Relaxed structures: In0.6875Ga0.3125As/In0.75Al0.25As on In0.75Al0.25As(001)

Each layer is strained to the substrate's lattice, and an alloy is one quasirandom cell.

A superlattice of the two layers (Al5As48Ga6In37), relaxed in r2SCAN:
96
Lattice="8.4584 0 0 0 8.4584 0 0 0 35.6761" pbc="T T T"
Ga 4.22 -0.001 0.747
In 0.011 4.23 0.728
In 4.22 4.229 0.726
In 0.01 8.457 0.746
As 2.227 0.003 2.205
As 6.234 0.011 2.176
As 6.343 4.217 2.227
As 2.117 4.227 2.258
In 6.306 6.345 3.717
In 2.158 2.113 3.78
In 6.303 2.114 3.768
In 2.16 6.346 3.77
As 8.439 6.354 5.214
As 8.456 2.106 5.26
As 4.26 6.244 5.338
As 4.235 2.221 5.384
Ga 4.252 4.255 6.796
In 8.434 4.252 6.776
In 4.254 8.442 6.77
In 8.43 8.438 6.77
As 2.218 4.328 8.194
As 2.114 8.361 8.245
As 6.341 0.002 8.334
As 6.24 4.229 8.282
In 2.149 2.118 9.636
Ga 6.305 2.111 9.647
Ga 2.152 6.346 9.624
Ga 6.312 6.348 9.636
As 0.003 6.331 10.904
As 8.358 2.124 10.991
As 4.232 6.433 11.019
As 4.326 2.021 11.106
In 4.253 4.25 12.499
In 8.435 4.253 12.487
Ga 4.255 8.434 12.491
In 8.439 8.432 12.488
As 2.224 8.455 13.906
As 2.111 4.227 13.98
As 6.348 4.246 14.036
As 6.238 8.432 13.958
In 2.151 2.101 15.49
In 6.31 2.099 15.513
In 2.152 6.352 15.49
In 6.309 6.352 15.552
As 0.01 2.087 16.997
As 0.018 6.368 17.005
As 4.221 2.211 17.097
As 4.211 6.244 17.107
In 0.011 4.227 18.517
Al 4.219 4.228 18.518
In 4.219 8.458 18.517
In 0.013 -0.001 18.566
As 6.232 4.231 19.934
As 2.229 4.238 19.966
As 6.322 8.455 20.045
As 2.139 8.446 20.079
In 2.182 2.14 21.543
In 6.279 2.141 21.524
In 6.282 6.316 21.536
In 2.183 6.315 21.59
As 8.453 2.126 22.961
As 8.438 6.335 23.006
As 4.237 2.117 23.178
As 4.261 6.341 23.221
Al 4.249 0.02 24.52
In 8.429 0.022 24.511
Al 4.251 4.21 24.511
In 8.428 4.211 24.508
As 2.22 0.002 25.899
As 2.214 4.228 25.862
As 6.227 0.102 25.996
As 6.236 4.127 25.961
In 2.17 2.136 27.419
Al 6.287 2.137 27.415
In 2.176 6.323 27.414
In 6.287 6.324 27.411
As 8.356 2.134 28.762
As 4.334 2.223 28.928
As 0.001 6.33 28.857
As 4.233 6.239 29.025
In 8.435 0.028 30.324
In 4.25 0.026 30.379
Al 4.25 4.207 30.403
In 8.437 4.206 30.387
As 2.098 0.02 31.843
As 2.221 4.205 31.807
As 6.358 0.002 31.896
As 6.235 4.225 31.858
In 2.15 2.111 33.394
In 6.31 2.112 33.418
In 2.15 6.345 33.354
In 6.311 6.344 33.412
As 0.009 2.12 34.885
As 0.017 6.338 34.875
As 4.22 2.011 34.993
As 4.213 6.447 34.982
